Relaxed structures from a DFT study of MoO2(C2H4)Br adsorbed on Mo(110)

They can include metastable forms and reference structures, such as a clean host or a free molecule. Learned potentials proposed many of the starting structures, and made any amorphous part.

A slab (BrC2H4Mo65O2), relaxed in rev-vdW-DF2 with the first 32 atoms held:
74
Lattice="10.9074 0 0 -3.6358 10.2836 0 0 0 22.5" pbc="T T F"
Mo 0 0 6
Mo 2.727 0 6
Mo 5.454 0 6
Mo 8.181 0 6
Mo -0.909 2.571 6
Mo 1.818 2.571 6
Mo 4.545 2.571 6
Mo 7.272 2.571 6
Mo -1.818 5.142 6
Mo 0.909 5.142 6
Mo 3.636 5.142 6
Mo 6.363 5.142 6
Mo -2.727 7.713 6
Mo 0 7.713 6
Mo 2.727 7.713 6
Mo 5.454 7.713 6
Mo 0.909 1.285 8.226
Mo 3.636 1.285 8.226
Mo 6.363 1.285 8.226
Mo 9.089 1.285 8.226
Mo 0 3.856 8.226
Mo 2.727 3.856 8.226
Mo 5.454 3.856 8.226
Mo 8.181 3.856 8.226
Mo -0.909 6.427 8.226
Mo 1.818 6.427 8.226
Mo 4.545 6.427 8.226
Mo 7.272 6.427 8.226
Mo -1.818 8.998 8.226
Mo 0.909 8.998 8.226
Mo 3.636 8.998 8.226
Mo 6.363 8.998 8.226
Mo 9.981 2.541 10.445
Mo 7.267 2.553 10.44
Mo 2.747 7.74 10.421
Mo 5.478 7.705 10.445
Mo 2.719 0.004 10.475
Mo 5.434 0.025 10.455
Mo 8.181 -0.001 10.466
Mo 1.811 2.568 10.465
Mo 4.533 2.578 10.476
Mo -1.808 5.132 10.49
Mo 0.898 5.149 10.488
Mo 6.371 5.138 10.477
Mo 3.654 5.153 10.455
Mo -2.701 7.694 10.498
Mo 0.008 7.733 10.461
Mo 7.27 10.264 10.451
Mo 1.873 6.505 12.515
Mo 3.66 9.012 12.527
Mo 3.676 1.238 12.615
Mo 6.36 1.274 12.614
Mo 9.102 1.293 12.584
Mo -0.01 3.81 12.641
Mo 5.484 3.783 12.566
Mo 8.221 3.841 12.647
Mo 7.183 6.448 12.63
Mo -1.906 9.034 12.598
Mo 6.339 8.987 12.625
Mo 0.93 1.312 12.653
Mo 2.758 3.867 12.735
Mo 4.541 6.37 12.692
Mo 0.853 8.986 12.678
Mo -0.933 6.394 12.936
O 3.013 5.558 14.025
O 0.689 7.376 14.007
C 8.348 5.415 14.379
Mo 0.952 5.305 14.502
H 8.091 4.318 14.625
H 7.457 6.016 14.739
Br 1.521 2.765 15.035
C -1.301 5.832 15.042
H -0.824 4.962 15.594
H -1.355 6.724 15.682

A slab (BrC2H4Mo65O2), relaxed in rev-vdW-DF2 with the first 32 atoms held:
74
Lattice="10.9074 0 0 -3.6358 10.2836 0 0 0 22.5" pbc="T T F"
Mo 0 0 6
Mo 2.727 0 6
Mo 5.454 0 6
Mo 8.181 0 6
Mo -0.909 2.571 6
Mo 1.818 2.571 6
Mo 4.545 2.571 6
Mo 7.272 2.571 6
Mo -1.818 5.142 6
Mo 0.909 5.142 6
Mo 3.636 5.142 6
Mo 6.363 5.142 6
Mo -2.727 7.713 6
Mo 0 7.713 6
Mo 2.727 7.713 6
Mo 5.454 7.713 6
Mo 0.909 1.285 8.226
Mo 3.636 1.285 8.226
Mo 6.363 1.285 8.226
Mo 9.089 1.285 8.226
Mo 0 3.856 8.226
Mo 2.727 3.856 8.226
Mo 5.454 3.856 8.226
Mo 8.181 3.856 8.226
Mo -0.909 6.427 8.226
Mo 1.818 6.427 8.226
Mo 4.545 6.427 8.226
Mo 7.272 6.427 8.226
Mo -1.818 8.998 8.226
Mo 0.909 8.998 8.226
Mo 3.636 8.998 8.226
Mo 6.363 8.998 8.226
Mo 2.752 0.019 10.442
Mo 5.483 0.001 10.446
Mo 6.347 5.104 10.434
Mo 2.717 7.73 10.445
Mo 4.546 2.549 10.452
Mo 1.802 2.577 10.468
Mo 7.264 2.558 10.463
Mo 9.989 2.58 10.458
Mo 0.899 5.143 10.452
Mo 3.627 5.127 10.454
Mo 9.061 5.147 10.483
Mo -2.715 7.708 10.493
Mo 5.477 7.692 10.486
Mo 0 7.752 10.457
Mo -3.631 10.275 10.482
Mo 4.564 10.269 10.47
Mo 3.658 1.295 12.55
Mo 0.89 1.335 12.603
Mo 6.373 1.28 12.617
Mo 9.088 1.288 12.587
Mo 5.496 3.811 12.621
Mo 8.238 3.826 12.635
Mo 2.711 3.859 12.587
Mo 1.892 6.386 12.575
Mo 4.431 6.459 12.587
Mo 3.629 9.004 12.61
Mo -1.798 9.08 12.643
Mo 0.066 3.857 12.658
Mo -0.836 6.438 12.668
Mo 0.925 8.97 12.676
Mo 6.388 9.039 12.746
Mo 7.128 6.305 12.771
O -0.473 8.149 13.994
C 5.583 5.518 14.307
O -3.157 9.223 14.289
Mo -2.451 7.364 14.47
H 5.431 4.438 14.639
H 4.573 6.005 14.561
Br -1.166 4.801 14.888
C 6.651 6.183 15.156
H 6.189 7.001 15.737
H 7.129 5.454 15.83

A slab (BrC2H4Mo65O2), relaxed in rev-vdW-DF2 with the first 32 atoms held:
74
Lattice="10.9074 0 0 -3.6358 10.2836 0 0 0 22.5" pbc="T T F"
Mo 0 0 6
Mo 2.727 0 6
Mo 5.454 0 6
Mo 8.181 0 6
Mo -0.909 2.571 6
Mo 1.818 2.571 6
Mo 4.545 2.571 6
Mo 7.272 2.571 6
Mo -1.818 5.142 6
Mo 0.909 5.142 6
Mo 3.636 5.142 6
Mo 6.363 5.142 6
Mo -2.727 7.713 6
Mo 0 7.713 6
Mo 2.727 7.713 6
Mo 5.454 7.713 6
Mo 0.909 1.285 8.226
Mo 3.636 1.285 8.226
Mo 6.363 1.285 8.226
Mo 9.089 1.285 8.226
Mo 0 3.856 8.226
Mo 2.727 3.856 8.226
Mo 5.454 3.856 8.226
Mo 8.181 3.856 8.226
Mo -0.909 6.427 8.226
Mo 1.818 6.427 8.226
Mo 4.545 6.427 8.226
Mo 7.272 6.427 8.226
Mo -1.818 8.998 8.226
Mo 0.909 8.998 8.226
Mo 3.636 8.998 8.226
Mo 6.363 8.998 8.226
Mo 2.752 0.027 10.435
Mo 5.484 0.001 10.448
Mo 4.522 2.56 10.446
Mo 9.993 2.574 10.448
Mo 6.343 5.107 10.424
Mo 1.786 2.583 10.475
Mo 7.269 2.565 10.472
Mo 0.891 5.141 10.47
Mo 3.62 5.136 10.455
Mo 9.068 5.149 10.48
Mo -2.719 7.71 10.488
Mo 0.001 7.748 10.462
Mo 2.73 7.72 10.459
Mo 5.478 7.686 10.496
Mo -3.634 10.278 10.48
Mo 4.567 10.267 10.464
Mo 3.655 1.302 12.544
Mo 6.366 1.233 12.583
Mo 9.073 1.283 12.599
Mo 0.871 1.355 12.598
Mo 8.188 3.771 12.59
Mo 2.725 3.871 12.62
Mo 5.394 3.86 12.594
Mo 1.909 6.392 12.577
Mo 4.474 6.476 12.611
Mo 3.645 8.997 12.618
Mo -1.799 9.102 12.619
Mo 0.021 3.881 12.679
Mo -0.856 6.45 12.695
Mo 0.922 8.991 12.68
Mo 6.391 9.032 12.745
Mo 7.171 6.27 12.767
O -0.49 8.225 13.987
O -3.156 9.276 14.268
C 6.77 4.59 14.358
Mo -2.441 7.425 14.488
H 5.818 3.997 14.602
H 7.594 3.974 14.8
C 6.693 5.965 14.988
Br -0.762 5.296 15.127
H 5.673 6.275 15.258
H 7.31 6.016 15.917

A slab (BrC2H4Mo65O2), relaxed in rev-vdW-DF2 with the first 32 atoms held:
74
Lattice="10.9074 0 0 -3.6358 10.2836 0 0 0 22.5" pbc="T T F"
Mo 0 0 6
Mo 2.727 0 6
Mo 5.454 0 6
Mo 8.181 0 6
Mo -0.909 2.571 6
Mo 1.818 2.571 6
Mo 4.545 2.571 6
Mo 7.272 2.571 6
Mo -1.818 5.142 6
Mo 0.909 5.142 6
Mo 3.636 5.142 6
Mo 6.363 5.142 6
Mo -2.727 7.713 6
Mo 0 7.713 6
Mo 2.727 7.713 6
Mo 5.454 7.713 6
Mo 0.909 1.285 8.226
Mo 3.636 1.285 8.226
Mo 6.363 1.285 8.226
Mo 9.089 1.285 8.226
Mo 0 3.856 8.226
Mo 2.727 3.856 8.226
Mo 5.454 3.856 8.226
Mo 8.181 3.856 8.226
Mo -0.909 6.427 8.226
Mo 1.818 6.427 8.226
Mo 4.545 6.427 8.226
Mo 7.272 6.427 8.226
Mo -1.818 8.998 8.226
Mo 0.909 8.998 8.226
Mo 3.636 8.998 8.226
Mo 6.363 8.998 8.226
Mo 5.433 0.028 10.449
Mo 9.991 2.537 10.436
Mo 2.749 7.742 10.416
Mo 7.27 10.26 10.445
Mo 2.715 0.003 10.481
Mo 8.177 0.003 10.461
Mo 1.806 2.564 10.467
Mo 4.526 2.573 10.478
Mo 7.267 2.575 10.456
Mo -1.811 5.139 10.492
Mo 0.907 5.14 10.481
Mo 6.348 5.137 10.46
Mo 3.649 5.151 10.469
Mo -2.707 7.697 10.485
Mo -0.001 7.733 10.465
Mo 5.479 7.696 10.451
Mo 1.889 6.526 12.529
Mo 3.652 9.012 12.531
Mo 3.672 1.259 12.613
Mo 6.339 1.27 12.623
Mo 9.077 1.284 12.572
Mo -0.07 3.789 12.637
Mo 5.522 3.793 12.587
Mo 8.178 3.833 12.599
Mo 7.225 6.469 12.633
Mo -1.931 9.037 12.618
Mo 6.307 9.007 12.607
Mo 0.934 1.272 12.656
Mo 2.744 3.879 12.719
Mo 4.547 6.38 12.701
Mo 0.855 8.996 12.665
Mo -0.91 6.353 12.879
O 3.022 5.545 14.015
O 0.666 7.402 13.998
Mo 0.884 5.34 14.448
C -2.232 6.987 14.531
H 7.583 6.721 14.697
Br 1.321 2.784 14.997
H -2.099 7.995 14.974
C -1.32 5.927 15.118
H 9.046 5.034 15.45
H -0.705 6.359 15.939

A slab (BrC2H4Mo65O2), relaxed in rev-vdW-DF2 with the first 32 atoms held:
74
Lattice="10.9074 0 0 -3.6358 10.2836 0 0 0 22.5" pbc="T T F"
Mo 0 0 6
Mo 2.727 0 6
Mo 5.454 0 6
Mo 8.181 0 6
Mo -0.909 2.571 6
Mo 1.818 2.571 6
Mo 4.545 2.571 6
Mo 7.272 2.571 6
Mo -1.818 5.142 6
Mo 0.909 5.142 6
Mo 3.636 5.142 6
Mo 6.363 5.142 6
Mo -2.727 7.713 6
Mo 0 7.713 6
Mo 2.727 7.713 6
Mo 5.454 7.713 6
Mo 0.909 1.285 8.226
Mo 3.636 1.285 8.226
Mo 6.363 1.285 8.226
Mo 9.089 1.285 8.226
Mo 0 3.856 8.226
Mo 2.727 3.856 8.226
Mo 5.454 3.856 8.226
Mo 8.181 3.856 8.226
Mo -0.909 6.427 8.226
Mo 1.818 6.427 8.226
Mo 4.545 6.427 8.226
Mo 7.272 6.427 8.226
Mo -1.818 8.998 8.226
Mo 0.909 8.998 8.226
Mo 3.636 8.998 8.226
Mo 6.363 8.998 8.226
Mo 5.5 0.045 10.409
Mo 1.807 2.596 10.428
Mo -0.026 7.693 10.438
Mo 2.713 0.012 10.475
Mo -0.903 2.565 10.478
Mo 4.544 2.567 10.486
Mo 7.294 2.58 10.465
Mo 0.896 5.137 10.469
Mo 3.627 5.137 10.465
Mo 6.359 5.134 10.458
Mo 9.083 5.128 10.462
Mo -2.722 7.701 10.486
Mo 2.75 7.689 10.468
Mo 5.453 7.709 10.456
Mo -3.618 10.275 10.473
Mo 4.559 10.278 10.48
Mo 1.024 9.033 12.43
Mo 0.901 1.261 12.635
Mo 3.531 1.312 12.635
Mo 8.96 1.297 12.613
Mo 0.027 3.844 12.604
Mo 5.457 3.827 12.602
Mo 8.161 3.832 12.598
Mo 2.711 3.875 12.603
Mo 4.632 6.37 12.592
Mo 7.31 6.422 12.595
Mo 6.317 1.214 12.692
Mo -0.903 6.419 12.738
Mo 1.868 6.454 12.682
Mo 3.754 8.911 12.708
Mo 6.342 9.018 12.651
Mo -1.785 8.965 12.853
O 4.673 0.233 13.929
O 2.198 8.095 13.924
C -3.099 9.927 14.381
Mo 0.022 8.47 14.528
H 0.508 0.752 14.652
H 6.782 9.555 14.692
C -2.014 9.219 15.195
Br -0.51 6.094 15.369
H -2.45 8.407 15.794
H -1.512 9.961 15.853
